Relaxed structures from a DFT study of these cases:
- the sublimation Hf2(C6H15NSi)2(NMe2)4(s) → Hf2(C6H15NSi)2(NMe2)4(g) (C6H15NSi has SMILES CC(C)(C)[Si](C)(C)[N-2]); molecular crystal, 2 formula units per primitive cell
- the sublimation 1/2 Hf2(C6H15NSi)2(NMe2)4(s) → HfC10H27N3Si(g) (C6H15NSi has SMILES CC(C)(C)[Si](C)(C)[N-2]); molecular crystal, 2 formula units per primitive cell
- solid Hf2(C6H15NSi)2(NMe2)4 (C6H15NSi has SMILES CC(C)(C)[Si](C)(C)[N-2]); molecular crystal, 2 formula units per primitive cell
- gaseous Hf2(C6H15NSi)2(NMe2)4 (C6H15NSi has SMILES CC(C)(C)[Si](C)(C)[N-2]); 2 formula units per primitive cell
- gaseous HfC10H27N3Si, the monomer of Hf2(C6H15NSi)2(NMe2)4 (C6H15NSi has SMILES CC(C)(C)[Si](C)(C)[N-2]); 2 formula units per primitive cell

They can include metastable forms, forms that only their symmetry keeps from distorting, and reference structures, such as a clean host or a free molecule. Many lattices were held, and may come from another functional.

The crystal (HfC10H27N3Si), relaxed in rev-vdW-DF2 with the lattice free:
{"group": "P2_1/c", "cell": {"a": 9.782, "b": 13.465, "c": 15.162, "beta": 129.66}, "sites": [["C", "4e", 0.0508, 0.6569, 0.775], ["C", "4e", 0.139, 0.1316, 0.4595], ["C", "4e", 0.2316, 0.0781, 0.6421], ["C", "4e", 0.2327, 0.133, 0.1968], ["C", "4e", 0.2343, 0.7121, 0.0255], ["C", "4e", 0.2396, 0.6054, 0.3681], ["C", "4e", 0.2763, 0.5295, 0.6523], ["C", "4e", 0.3665, 0.6934, 0.4058], ["C", "4e", 0.3912, 0.7099, 0.3166], ["C", "4e", 0.4526, 0.1692, 0.9782], ["H", "4e", 0.0008, 0.0869, 0.7185], ["H", "4e", 0.0021, 0.1032, 0.4128], ["H", "4e", 0.0506, 0.2147, 0.756], ["H", "4e", 0.0649, 0.6461, 0.709], ["H", "4e", 0.089, 0.12, 0.1494], ["H", "4e", 0.0974, 0.0484, 0.6021], ["H", "4e", 0.1066, 0.6194, 0.2857], ["H", "4e", 0.1334, 0.5491, 0.6005], ["H", "4e", 0.1351, 0.7293, 0.4972], ["H", "4e", 0.1379, 0.2115, 0.478], ["H", "4e", 0.1688, 0.1276, 0.4006], ["H", "4e", 0.1864, 0.6441, 0.0388], ["H", "4e", 0.2238, 0.5878, 0.4322], ["H", "4e", 0.236, 0.1549, 0.6704], ["H", "4e", 0.2451, 0.1689, 0.1362], ["H", "4e", 0.2648, 0.7271, 0.2312], ["H", "4e", 0.2802, 0.1863, 0.2663], ["H", "4e", 0.2922, 0.5379, 0.3573], ["H", "4e", 0.2954, 0, 0.0924], ["H", "4e", 0.3287, 0.0331, 0.7191], ["H", "4e", 0.3526, 0.5996, 0.6882], ["H", "4e", 0.3588, 0.2314, 0.9468], ["H", "4e", 0.3591, 0.7345, 0.1094], ["H", "4e", 0.3925, 0.1037, 0.986], ["H", "4e", 0.4459, 0.6423, 0.3072], ["H", "4e", 0.4641, 0.1516, 0.912], ["H", "4e", 0.4859, 0.7291, 0.842], ["Hf", "4e", 0.482, 0.0071, 0.5925], ["N", "4e", 0.2685, 0.0751, 0.5632], ["N", "4e", 0.3335, 0.0414, 0.2424], ["N", "4e", 0.4182, 0.5909, 0.9679], ["Si", "4e", 0.27, 0.6889, 0.9185]]}

A free molecule (20 C, 54 H, 2 Hf, 6 N and 2 Si atoms), relaxed in rev-vdW-DF2:
84
pbc="F F F"
H 1.611 2.898 -2.905
H 2.042 1.174 -2.708
H 3.303 2.432 -2.578
H 3.322 3.89 -0.502
H 2.03 3.647 0.703
H 1.641 4.373 -0.878
H 3.05 2.054 3.53
H 3.665 2.107 1.851
H 4.114 0.755 2.923
H 2.387 -0.961 3.486
H 0.743 -0.772 2.813
H 1.308 0.323 4.108
H -1.611 -2.898 2.905
H -2.042 -1.174 2.708
H -3.303 -2.432 2.578
H -3.322 -3.89 0.502
H -2.03 -3.647 -0.703
H -1.641 -4.373 0.878
H -3.05 -2.054 -3.53
H -3.665 -2.107 -1.851
H -4.114 -0.755 -2.923
H -2.387 0.961 -3.486
H -0.743 0.772 -2.813
H -1.308 -0.323 -4.108
H -3.922 3.69 2.59
H -2.781 4.889 1.928
H -2.782 4.525 3.669
H -1.29 1.078 3.423
H -3.036 1.442 3.507
H -1.892 2.325 4.546
H -0.311 4.028 3.594
H -0.252 4.358 1.846
H 0.344 2.796 2.496
H 3.922 -3.69 -2.59
H 2.781 -4.889 -1.928
H 2.782 -4.525 -3.669
H 1.29 -1.078 -3.423
H 3.036 -1.442 -3.507
H 1.892 -2.325 -4.546
H 0.311 -4.028 -3.594
H 0.252 -4.358 -1.846
H -0.344 -2.796 -2.496
H -0.856 3.976 -0.578
H -2.607 4.309 -0.514
H -1.973 3.054 -1.606
H -3.905 1.006 -0.455
H -4.563 2.19 0.695
H -3.949 0.628 1.287
H 0.856 -3.976 0.578
H 2.607 -4.309 0.514
H 1.973 -3.054 1.606
H 3.905 -1.006 0.455
H 4.563 -2.19 -0.695
H 3.949 -0.628 -1.287
N 1.996 2.269 -0.908
N 2.124 0.697 2.173
N -1.996 -2.269 0.908
N -2.124 -0.697 -2.173
N -0.852 0.942 0.511
N 0.852 -0.942 -0.511
C 2.248 2.189 -2.336
C 2.259 3.598 -0.378
C 3.284 1.435 2.638
C 1.619 -0.215 3.187
C -2.248 -2.189 2.336
C -2.259 -3.598 0.378
C -3.284 -1.435 -2.638
C -1.619 0.215 -3.187
C -2.892 4.077 2.664
C -2.028 1.889 3.538
C -0.44 3.57 2.595
C 2.892 -4.077 -2.664
C 2.028 -1.889 -3.538
C 0.44 -3.57 -2.595
C -1.854 3.51 -0.609
C -3.774 1.434 0.555
C 1.854 -3.51 0.609
C 3.774 -1.434 -0.555
C -1.847 2.968 2.459
C 1.847 -2.968 -2.459
Si -2.046 2.184 0.721
Si 2.046 -2.184 -0.721
Hf 1.198 0.871 0.351
Hf -1.198 -0.871 -0.351

A free molecule (20 C, 54 H, 2 Hf, 6 N and 2 Si atoms), relaxed in rev-vdW-DF2:
84
pbc="F F F"
H -3.728 1.579 1.535
H -2.845 1.324 0.003
H -3.329 2.972 0.488
H -2.099 4.075 2.38
H -0.822 3.145 3.218
H -2.533 2.693 3.426
H 2.174 3.513 3.117
H 1.029 3.833 1.788
H 2.77 3.657 1.437
H 3.797 1.38 1.545
H 2.769 0.005 2.051
H 3.255 1.24 3.242
H 0.822 -3.145 -3.218
H 2.533 -2.693 -3.426
H 2.099 -4.075 -2.38
H 3.728 -1.579 -1.535
H 2.845 -1.324 -0.003
H 3.329 -2.972 -0.488
H -2.174 -3.513 -3.117
H -1.029 -3.833 -1.788
H -2.77 -3.657 -1.437
H -3.797 -1.38 -1.545
H -2.769 -0.005 -2.051
H -3.255 -1.24 -3.242
H -1.746 -3.344 4.64
H -2.384 -4.217 3.222
H -3.467 -3.213 4.214
H -2.129 0.135 3.15
H -1.668 -0.765 4.624
H -3.373 -0.695 4.119
H -4.203 -1.97 2.132
H -3.099 -2.93 1.118
H -3.008 -1.152 1.089
H 3.467 3.213 -4.214
H 1.746 3.344 -4.64
H 2.384 4.217 -3.222
H 2.129 -0.135 -3.15
H 1.668 0.765 -4.624
H 3.373 0.695 -4.119
H 4.203 1.97 -2.132
H 3.099 2.93 -1.118
H 3.008 1.152 -1.089
H -0.103 -4.629 2.166
H 0.859 -3.858 0.883
H -0.899 -4.075 0.68
H 1.886 -2.134 3.252
H 0.675 -2.687 4.43
H 0.836 -0.95 4.064
H 0.899 4.075 -0.68
H 0.103 4.629 -2.166
H -0.859 3.858 -0.883
H -0.675 2.687 -4.43
H -0.836 0.95 -4.064
H -1.886 2.134 -3.252
N -1.676 2.157 1.553
N 1.743 1.838 1.871
N 1.676 -2.157 -1.553
N -1.743 -1.838 -1.871
N -0.113 -0.884 1.039
N 0.113 0.884 -1.039
C -2.948 2 0.867
C -1.785 3.056 2.69
C 1.937 3.267 2.061
C 2.943 1.083 2.189
C 1.785 -3.056 -2.69
C 2.948 -2 -0.867
C -1.937 -3.267 -2.061
C -2.943 -1.083 -2.189
C -2.447 -3.275 3.791
C -2.335 -0.772 3.745
C -3.168 -2.023 1.743
C 2.447 3.275 -3.791
C 2.335 0.772 -3.745
C 3.168 2.023 -1.743
C -0.11 -3.827 1.41
C 0.863 -1.961 3.623
C 0.11 3.827 -1.41
C -0.863 1.961 -3.623
C -2.164 -2.049 2.907
C 2.164 2.049 -2.907
Si -0.379 -2.136 2.214
Si 0.379 2.136 -2.214
Hf 0.023 1.145 1.006
Hf -0.023 -1.145 -1.006

A free molecule (10 C, 27 H, 1 Hf, 3 N and 1 Si atoms), relaxed in rev-vdW-DF2:
42
pbc="F F F"
H 2.013 -3.157 1.548
H 1.334 -2.06 0.305
H 0.476 -3.57 0.739
H -0.687 -3.695 2.94
H -0.548 -2.316 4.063
H 0.874 -3.328 3.727
H -3.779 -0.064 3.92
H -2.409 -1.193 4.044
H -3.739 -1.533 2.907
H -4.001 -0.119 0.896
H -2.814 1.187 0.593
H -4.018 1.35 1.91
H 1.896 0.66 -3.84
H 1.387 2.357 -3.646
H 3.103 1.919 -3.484
H 2.796 0.094 -0.204
H 2.75 -0.67 -1.814
H 3.933 0.617 -1.477
H 3.229 2.993 -1.186
H 1.524 3.485 -1.341
H 2.051 2.548 0.08
H -0.991 3.042 -1.358
H -0.996 2.343 -2.999
H -2.148 1.759 -1.779
H -1.285 -1.155 -2.065
H -0.253 -0.625 -3.416
H 0.433 -1.605 -2.093
N -0.039 0.497 0.33
N 0.345 -1.993 2.161
N -2.407 0.02 2.299
Hf -0.386 -0.095 2.041
C 1.077 -2.727 1.137
C -0.022 -2.869 3.265
C -3.11 -0.726 3.334
C -3.352 0.641 1.378
C 2.072 1.583 -3.263
C 2.894 0.287 -1.285
C 2.186 2.668 -1.007
C -1.113 2.107 -1.929
C -0.277 -0.795 -2.327
C 1.896 1.357 -1.754
Si 0.106 0.78 -1.354

A free molecule (10 C, 27 H, 1 Hf, 3 N and 1 Si atoms), relaxed in rev-vdW-DF2:
42
pbc="F F F"
H 3.169 -2.906 -1.643
H 2.028 -3.93 -0.732
H 3.662 -3.613 -0.085
H 1.091 -3.082 1.408
H 1.508 -1.423 1.933
H 2.734 -2.728 2.007
H 0.856 -1.937 -3.951
H 2.54 -1.836 -3.372
H 1.988 -0.765 -4.683
H 0.481 1.105 -4.182
H -0.108 1.324 -2.504
H -0.692 -0.048 -3.491
H -2.69 1.426 2.96
H -3.217 2.323 1.512
H -3.926 0.734 1.883
H -0.9 -1.335 1.062
H -1.314 -0.753 2.696
H -2.591 -1.384 1.628
H -3.332 -0.125 -0.406
H -2.603 1.44 -0.845
H -1.65 -0.06 -0.997
H -0.964 3.324 -0.616
H -1.355 3.907 1.023
H 0.324 3.95 0.435
H 1.233 2.403 2.933
H -0.447 2.363 3.516
H 0.489 0.852 3.376
N 0.943 0.848 0.182
N 2.319 -1.972 0.067
N 1.295 -0.23 -2.746
Hf 2.076 -0.17 -0.861
C 2.812 -3.153 -0.629
C 1.891 -2.313 1.419
C 1.685 -1.235 -3.726
C 0.191 0.578 -3.251
C -2.986 1.318 1.903
C -1.657 -0.79 1.649
C -2.394 0.464 -0.376
C -0.607 3.36 0.425
C 0.294 1.827 2.901
C -1.903 0.612 1.072
Si -0.27 1.629 1.107
